Relaxed structures: I4/mmm Na2HgO2(001) on R3m BaTiO3(11-20)

6 cells of Na2HgO2(001) on 3 of BaTiO3(11-20), with [010] along [2-201]; the film is strained by +3.4% and −2.3% in the plane and +0.1% along its normal. The learned potential PET-MAD placed the film on the substrate, for up to three pairs of terminations. DFT then relaxed up to 6 Å on each side of the interface, with the rest of the substrate held and the rest of the film rigid, and the same atoms of each slab alone.

The interface (21 Ba, 18 Hg, 36 Na, 99 O and 21 Ti atoms), relaxed in r2SCAN+rVV10:
195
Lattice="-3.9862 5.6645 0 -8.0184 -5.6645 0 0 0 53.76" pbc="T T F"
O -10.045 -1.433 7.33
O -6.043 -1.433 7.33
O -2.042 -1.433 7.33
Ba -8.023 -0.022 8.362
Ba -4.021 -0.022 8.362
Ba -4.006 5.642 8.362
O -8.06 -2.998 8.506
O -8.044 2.667 8.506
O -4.043 2.667 8.506
Ti -10.016 -2.634 8.585
Ti -6.014 -2.634 8.585
Ti -5.999 3.031 8.585
O -10.047 1.244 9.846
O -6.046 1.244 9.846
O -2.044 1.244 9.846
O -10.05 -1.507 9.997
O -6.048 -1.507 9.997
O -6.033 4.158 9.997
O -8.079 -0.052 11.307
O -4.078 -0.052 11.307
O -0.076 -0.052 11.307
Ti -9.947 0.079 11.304
Ti -5.945 0.079 11.304
Ti -1.944 0.079 11.304
Ba -8.014 -2.841 11.36
Ba -7.999 2.823 11.36
Ba -3.997 2.823 11.36
O -10.043 1.338 12.725
O -6.042 1.338 12.725
O -2.04 1.338 12.725
O -10.051 -1.495 12.76
O -6.049 -1.495 12.76
O -6.034 4.17 12.76
O -8.079 -2.893 14.156
Ti -9.973 -2.778 14.156
Ti -5.972 -2.778 14.156
Ba -8.006 -0.004 14.156
Ba -4.004 -0.004 14.156
O -8.064 2.771 14.156
O -4.062 2.771 14.156
Ti -5.956 2.886 14.156
Ba -3.989 5.661 14.156
O -10.051 -1.495 15.552
O -6.049 -1.495 15.552
O -10.043 1.338 15.587
O -6.042 1.338 15.587
O -2.04 1.338 15.587
O -6.034 4.17 15.552
Ba -8.013 -2.836 16.983
O -8.071 -0.061 16.983
O -4.07 -0.061 16.983
Ti -9.966 0.054 16.983
Ti -5.964 0.054 16.983
Ti -1.962 0.054 16.983
Ba -7.998 2.828 16.983
Ba -3.997 2.828 16.983
O -4.054 5.604 16.983
O -10.051 -1.495 18.414
O -6.049 -1.495 18.414
O -10.043 1.338 18.379
O -6.042 1.338 18.379
O -2.04 1.338 18.379
O -6.034 4.17 18.414
O -8.079 -2.893 19.81
Ti -9.973 -2.778 19.81
Ti -5.972 -2.778 19.81
Ba -8.006 -0.004 19.81
Ba -4.004 -0.004 19.81
O -8.064 2.771 19.81
O -4.062 2.771 19.81
Ti -5.956 2.886 19.81
Ba -3.989 5.661 19.81
O -10.048 -1.505 21.174
O -6.05 -1.497 21.182
O -6.037 4.156 21.179
O -6.038 1.337 21.282
O -2.042 1.339 21.269
O -10.041 1.35 21.29
Ba -8.022 -2.858 22.616
Ba -7.998 2.791 22.595
Ba -3.99 2.804 22.587
O -4.061 5.591 22.634
O -8.079 -0.064 22.668
O -4.08 -0.078 22.668
Ti -5.95 0.048 22.659
Ti -9.948 0.07 22.695
Ti -1.924 0.068 22.663
O -6.03 -1.575 23.939
O -10.053 -1.548 23.912
O -6.031 4.118 23.944
O -6.029 1.198 24.149
O -2.02 1.24 24.12
O -10.081 1.211 24.169
Ti -5.976 2.953 25.315
Ti -5.994 -2.69 25.351
Ti -10.059 -2.603 25.355
O -4.003 2.65 25.447
O -8.085 -2.944 25.54
O -8.04 2.617 25.452
Ba -3.998 -0.065 25.556
Ba -7.982 -0.045 25.788
Ba -0.116 0.056 25.785
O -5.967 -1.44 26.573
O -10.082 -1.332 26.568
O -6.045 4.12 26.597
Na -8.256 -2.665 28.285
O -0.569 0.53 28.49
Na -7.651 2.229 28.489
Na -4.939 3.771 28.527
Na -10.241 -0.107 28.598
Na -5.65 -0.925 28.686
O -7.952 -0.286 28.721
Na -2.962 1.042 28.687
O -5.316 1.478 28.767
O -6.005 -3.324 28.949
O -3.33 -1.217 29.079
O -2.576 3.278 29.088
Hg -0.579 0.567 30.519
Hg -7.96 -0.333 30.723
Hg -5.313 1.494 30.766
Hg -5.979 -3.287 30.921
Hg -3.31 -1.28 31.035
Hg -2.586 3.327 31.043
O -0.611 0.563 32.512
O -7.957 -0.391 32.711
O -5.274 1.504 32.754
O -5.954 -3.22 32.899
O -3.27 -1.333 32.995
O -2.598 3.394 33.003
Na -8.278 -2.745 33.186
Na -5.629 -0.859 33.216
Na -10.284 0.084 33.191
Na -2.94 1.029 33.219
Na -7.606 1.967 33.219
Na -4.932 3.863 33.201
Na -5.955 -3.22 35.163
Na -3.283 -1.332 35.163
Na -7.948 -0.388 35.163
Na -0.61 0.556 35.163
Na -5.276 1.501 35.163
Na -2.603 3.389 35.163
O -8.288 -2.748 35.534
O -5.615 -0.86 35.534
O -10.281 0.084 35.534
O -2.943 1.028 35.534
O -7.609 1.973 35.534
O -4.936 3.861 35.534
Hg -8.288 -2.748 37.53
Hg -5.615 -0.86 37.53
Hg -10.281 0.084 37.53
Hg -2.943 1.028 37.53
Hg -7.609 1.973 37.53
Hg -4.936 3.861 37.53
O -8.288 -2.748 39.526
O -5.615 -0.86 39.526
O -10.281 0.084 39.526
O -2.943 1.028 39.526
O -7.609 1.973 39.526
O -4.936 3.861 39.526
Na -5.955 -3.22 39.897
Na -3.283 -1.332 39.897
Na -7.948 -0.388 39.897
Na -0.61 0.556 39.897
Na -5.276 1.501 39.897
Na -2.603 3.389 39.897
Na -8.288 -2.748 41.824
Na -5.615 -0.86 41.824
Na -10.281 0.084 41.824
Na -2.943 1.028 41.824
Na -7.609 1.973 41.824
Na -4.936 3.861 41.824
O -5.958 -3.22 42.179
O -3.285 -1.332 42.179
O -7.951 -0.388 42.179
O -0.612 0.556 42.179
O -5.278 1.5 42.179
O -2.605 3.388 42.179
Hg -5.955 -3.222 44.162
Hg -3.282 -1.334 44.162
Hg -7.948 -0.39 44.162
Hg -0.609 0.554 44.162
Hg -5.275 1.498 44.162
Hg -2.603 3.386 44.162
O -5.946 -3.221 46.154
O -3.273 -1.333 46.154
O -7.939 -0.389 46.154
O -0.601 0.555 46.154
O -5.266 1.499 46.154
O -2.594 3.387 46.154
Na -8.281 -2.748 46.464
Na -5.608 -0.86 46.464
Na -10.274 0.084 46.464
Na -2.936 1.028 46.464
Na -7.601 1.972 46.464
Na -4.929 3.86 46.464

The strained slab of I4/mmm Na2HgO2(001) alone (18 Hg, 36 Na and 36 O atoms), relaxed in r2SCAN+rVV10:
90
Lattice="-3.9862 5.6645 0 -8.0184 -5.6645 0 0 0 32" pbc="T T F"
Na -8.26 -2.74 7.055
Na -5.586 -0.855 7.055
Na -10.253 0.091 7.056
Na -2.914 1.034 7.055
Na -7.579 1.979 7.055
Na -4.906 3.866 7.055
O -5.925 -3.212 7.375
O -3.251 -1.326 7.375
O -7.919 -0.38 7.375
O -0.578 0.563 7.375
O -5.245 1.506 7.375
O -2.572 3.395 7.375
Hg -5.937 -3.218 9.357
Hg -3.264 -1.331 9.357
Hg -7.93 -0.386 9.357
Hg -0.591 0.558 9.357
Hg -5.257 1.501 9.357
Hg -2.584 3.39 9.357
O -5.949 -3.225 11.334
O -3.277 -1.336 11.334
O -7.942 -0.392 11.334
O -0.604 0.552 11.334
O -5.269 1.496 11.334
O -2.597 3.385 11.334
Na -8.281 -2.751 11.708
Na -5.606 -0.865 11.707
Na -10.274 0.08 11.708
Na -2.936 1.024 11.708
Na -7.6 1.968 11.707
Na -4.929 3.857 11.707
Na -5.95 -3.224 13.635
Na -3.277 -1.336 13.635
Na -7.943 -0.392 13.635
Na -0.604 0.552 13.635
Na -5.27 1.496 13.635
Na -2.597 3.384 13.635
O -8.283 -2.752 14.005
O -5.61 -0.864 14.005
O -10.276 0.08 14.005
O -2.937 1.024 14.005
O -7.603 1.968 14.005
O -4.93 3.856 14.005
Hg -8.283 -2.752 16.001
Hg -5.61 -0.864 16.001
Hg -10.276 0.08 16.001
Hg -2.937 1.024 16.001
Hg -7.603 1.968 16.001
Hg -4.93 3.856 16.001
O -8.283 -2.752 17.997
O -5.61 -0.864 17.997
O -10.276 0.08 17.997
O -2.937 1.024 17.997
O -7.603 1.968 17.997
O -4.93 3.856 17.997
Na -5.95 -3.224 18.368
Na -3.277 -1.336 18.368
Na -7.943 -0.392 18.368
Na -0.604 0.552 18.368
Na -5.27 1.496 18.368
Na -2.597 3.384 18.368
Na -8.283 -2.752 20.295
Na -5.61 -0.864 20.295
Na -10.276 0.08 20.295
Na -2.937 1.024 20.295
Na -7.603 1.968 20.295
Na -4.93 3.856 20.295
O -5.952 -3.225 20.65
O -3.279 -1.337 20.65
O -7.945 -0.393 20.65
O -0.606 0.552 20.65
O -5.272 1.496 20.65
O -2.599 3.384 20.65
Hg -5.949 -3.227 22.633
Hg -3.277 -1.339 22.633
Hg -7.943 -0.394 22.633
Hg -0.604 0.55 22.633
Hg -5.27 1.494 22.633
Hg -2.597 3.382 22.633
O -5.941 -3.225 24.625
O -3.268 -1.337 24.625
O -7.934 -0.393 24.625
O -0.595 0.551 24.625
O -5.261 1.495 24.625
O -2.588 3.383 24.625
Na -8.275 -2.752 24.935
Na -5.603 -0.864 24.935
Na -10.269 0.08 24.935
Na -2.93 1.024 24.935
Na -7.596 1.968 24.935
Na -4.923 3.856 24.935
